Relaxed point defects in Ba3Ni6V2As4O24 (P1)

Each is one defect in a periodic cell, named by the atoms that it adds and removes. Nearby atoms may have rearranged, and its site needn't be the most stable one. Unless it was free, the lattice is the bulk crystal's, which may come from another functional.

One Ni vacancy (As12Ba9Ni17O72V6), relaxed in r2SCAN+U:
116
Lattice="7.4713 7.8967 0.0031 14.9434 -0.0008 0.001 14.9432 5.5436 -12.7231" pbc="T T T"
O 30.69 10.893 -12.267
O 25.768 10.8 -12.187
O 20.728 10.76 -12.125
Ni 22.404 9.557 -12.004
Ni 27.431 9.583 -12.02
O 29.2 8.577 -11.914
O 19.25 8.26 -11.814
O 24.118 8.446 -11.823
O 17.443 5.304 -11.194
O 27.349 5.279 -11.222
O 22.431 5.312 -11.068
O 23.286 11.041 -10.858
As 19.904 11.555 -10.853
As 24.915 11.561 -10.911
As 29.899 11.551 -10.934
O 28.265 11.049 -10.825
O 33.22 11.034 -10.751
O 26.591 8.697 -10.367
V 19.918 8.199 -10.29
V 24.924 8.188 -10.311
V 29.924 8.181 -10.301
O 21.58 8.709 -10.332
O 16.614 8.524 -10.196
O 14.83 6.543 -10.079
O 24.92 6.56 -9.998
O 19.915 6.599 -9.843
O 30.759 11.172 -9.462
O 25.691 11.293 -9.408
O 20.747 11.35 -9.375
Ni 17.465 10.14 -9.291
Ni 22.433 10.183 -9.188
Ni 27.407 10.168 -9.192
O 24.058 8.95 -9.007
O 29.047 8.945 -9.007
O 18.996 9.113 -9.013
Ba 17.414 6.298 -8.504
Ba 22.414 6.409 -8.479
Ba 27.396 6.369 -8.506
O 10.823 3.726 -7.954
O 15.809 3.687 -7.924
O 20.789 3.683 -7.943
Ni 24.915 10.324 -7.757
Ni 29.901 10.341 -7.771
Ni 19.935 10.395 -7.756
O 16.709 9.317 -7.666
O 21.617 9.224 -7.568
O 26.618 9.204 -7.574
O 14.966 6.099 -6.983
O 24.901 6.125 -6.971
O 19.923 6.089 -6.948
As 9.965 4.487 -6.684
As 14.96 4.467 -6.657
As 19.936 4.451 -6.668
O 13.331 3.95 -6.598
O 18.312 3.914 -6.619
O 23.281 3.95 -6.634
V 17.455 9.021 -6.094
O 14.126 9.489 -6.095
O 19.105 9.513 -6.089
O 24.066 9.487 -6.092
V 22.408 8.978 -6.037
V 27.407 8.971 -6.045
O 17.425 7.388 -5.824
O 12.466 7.339 -5.744
O 22.398 7.347 -5.733
O 10.74 4.22 -5.176
O 20.703 4.183 -5.16
O 15.731 4.205 -5.149
Ni 7.48 3.086 -4.955
Ni 12.463 3.101 -4.941
Ni 17.438 3.058 -4.95
O 16.588 9.762 -4.789
O 21.542 9.747 -4.745
O 26.541 9.728 -4.748
Ba 14.935 7.196 -4.251
Ba 9.972 7.126 -4.215
Ba 19.916 7.128 -4.226
O 8.31 4.492 -3.702
O 13.323 4.492 -3.7
O 18.251 4.462 -3.706
Ni 14.927 3.214 -3.508
Ni 19.9 3.233 -3.502
Ni 9.949 3.261 -3.525
O 6.683 2.115 -3.305
O 11.657 2.143 -3.309
O 16.625 2.072 -3.334
O 17.266 6.837 -2.845
O 12.48 6.889 -2.722
O 22.382 6.883 -2.748
O 10.848 4.739 -2.369
O 20.757 4.726 -2.369
As 7.438 5.249 -2.435
As 17.444 5.24 -2.409
As 12.484 5.255 -2.42
O 15.814 4.592 -2.253
O 4.048 2.426 -1.852
O 9.09 2.406 -1.875
As 17.379 1.847 -1.808
As 7.461 1.882 -1.792
As 12.433 1.876 -1.804
O 14.07 2.383 -1.846
O 9.986 8.106 -1.512
O 14.933 8.149 -1.461
O 19.878 8.133 -1.524
O 18.259 5.148 -0.958
O 8.227 5.015 -0.931
O 13.298 4.981 -0.934
Ni 4.854 3.883 -0.658
Ni 9.948 3.875 -0.72
Ni 15.074 3.854 -0.656
O 6.59 2.663 -0.551
O 16.464 2.511 -0.541
O 11.601 2.654 -0.531
Ba 4.96 0.06 0
Ba 17.413 7.783 -0.006
Ba 22.403 7.869 -0.041
